Relaxed point defects in Ti22Ta2O49 (Pmm2)

Each is one defect in a periodic cell, named by the atoms that it adds and removes. Nearby atoms may have rearranged, and its site needn't be the most stable one. Unless it was free, the lattice is the bulk crystal's, which may come from another functional.

One O vacancy (O97Ta4Ti44, net moment 1.4 μB), relaxed in r2SCAN+U:
145
Lattice="-7.5923 0 -9.6867 0 0 19.3734 15.1847 11.3533 9.6867" pbc="T T T"
O -6.523 0 -7.844
O -3.799 1.894 -5.246
O -5.66 0 -4.427
O -1.904 3.79 -4.409
O -1.909 1.893 -2.852
Ti -5.738 0 -2.492
Ti -1.883 3.768 -2.404
O -3.832 0 -2.024
O -0.009 3.774 -1.999
O -1.922 0 -0.531
O -5.706 0 -0.421
O -1.905 3.786 -0.418
O 1.887 3.787 -0.418
Ti 3.785 7.573 -0.06
Ta -3.794 0 -0.016
Ti -0.009 3.775 0.047
Ti -0.009 0 0.071
O -3.776 1.894 0.442
O -0.009 1.884 0.405
O -0.009 5.665 0.444
O 3.788 5.677 0.413
O -1.088 0 1.841
O -3.856 0 2.035
O -0.009 3.757 2
O 3.841 3.789 1.995
O 3.732 7.565 1.995
Ti -0.01 1.589 2.353
Ti -0.009 5.583 2.412
Ti 7.583 9.765 2.353
Ti -3.792 1.898 2.503
Ta 3.787 5.677 2.455
O -1.941 2.051 2.885
O 1.923 2.051 2.885
O 1.881 5.638 2.87
O 5.693 5.716 2.87
O 5.651 9.302 2.885
O -0.009 1.732 4.374
O -3.811 1.894 4.441
O 7.583 9.622 4.374
O 3.787 5.677 4.453
Ti -1.881 1.913 4.818
Ti 1.863 1.913 4.818
Ti 5.711 9.441 4.818
Ti 9.455 9.441 4.818
Ti 1.846 5.68 4.926
Ti 5.728 5.674 4.926
O -5.721 0 5.233
O -1.95 0 5.26
O -1.867 3.78 5.286
O 1.849 3.78 5.286
O 5.725 7.573 5.286
O -1.88 1.894 6.848
O 1.861 1.894 6.848
O 5.713 9.459 6.848
O 9.453 9.459 6.848
O 1.887 5.676 6.863
O 5.687 5.678 6.863
Ti -5.751 0 7.202
Ti -1.872 0 7.194
Ti -1.882 3.757 7.284
Ti 1.863 3.757 7.284
Ti 5.711 7.597 7.284
Ti 9.456 7.597 7.284
O -3.779 0 7.663
O -0.009 0 7.692
O -0.009 3.796 7.706
O 3.783 3.77 7.694
O 3.791 7.584 7.695
O 7.583 7.557 7.706
O -5.688 0 9.156
O -1.904 0 9.265
O -1.905 3.774 9.276
O 1.887 3.774 9.276
O 5.687 7.58 9.276
O 9.48 7.579 9.276
Ti 3.785 3.781 9.627
Ti 3.789 7.573 9.627
Ta -3.817 0 9.671
Ti -0.009 0 9.717
Ti -0.009 3.783 9.726
Ti 7.583 7.571 9.726
O -3.835 1.894 10.128
O -0.009 1.89 10.122
O 3.788 5.677 10.1
O 7.583 9.463 10.122
O 11.409 9.46 10.129
O -3.756 0 11.721
O -0.009 0 11.692
O -0.009 3.802 11.695
O 3.733 3.788 11.682
O 3.841 7.565 11.682
O 7.583 7.551 11.695
Ti -0.01 1.916 12.117
Ta 3.787 5.676 12.141
Ti 7.583 9.437 12.117
Ti -3.82 1.898 12.189
Ti 11.393 9.455 12.189
O -1.901 1.917 12.547
O 1.884 1.918 12.547
O 5.691 9.436 12.547
O 9.476 9.435 12.547
O 5.693 5.637 12.557
O 1.881 5.716 12.557
O -0.009 1.908 14.119
O 3.787 5.677 14.14
O 7.583 5.681 14.131
O 7.583 9.445 14.12
O 11.374 9.46 14.128
Ti -1.891 1.901 14.527
Ti 1.872 1.902 14.527
Ti 5.702 9.452 14.527
Ti 9.465 9.452 14.527
Ti 1.846 5.674 14.612
Ti 5.728 5.68 14.612
O -1.89 0 14.919
O 1.886 3.791 14.965
O 5.688 7.563 14.965
O 9.479 7.563 14.965
O 1.891 1.893 16.522
O 1.887 5.678 16.55
O 5.687 5.676 16.55
O 5.683 9.461 16.522
O 9.484 9.461 16.522
Ti -1.859 0 16.889
Ti 1.865 3.768 16.97
Ti 5.709 7.585 16.97
Ti 9.457 7.586 16.97
O -0.009 0 17.352
O 3.791 3.77 17.381
O 3.783 7.583 17.381
O 7.583 7.58 17.375
O 5.687 7.567 18.955
O 9.48 7.567 18.955
Ti 3.789 3.78 19.314
Ti 7.583 7.579 19.42
O 7.583 5.689 19.817
O 7.583 9.47 19.779
O 11.35 9.46 19.815
O 7.584 7.597 21.373
Ti 7.583 5.771 21.785
Ti 11.365 9.455 21.876
O 9.515 9.303 22.258
O 7.583 5.672 23.817
O 11.385 9.46 23.814
O 9.441 7.573 24.659
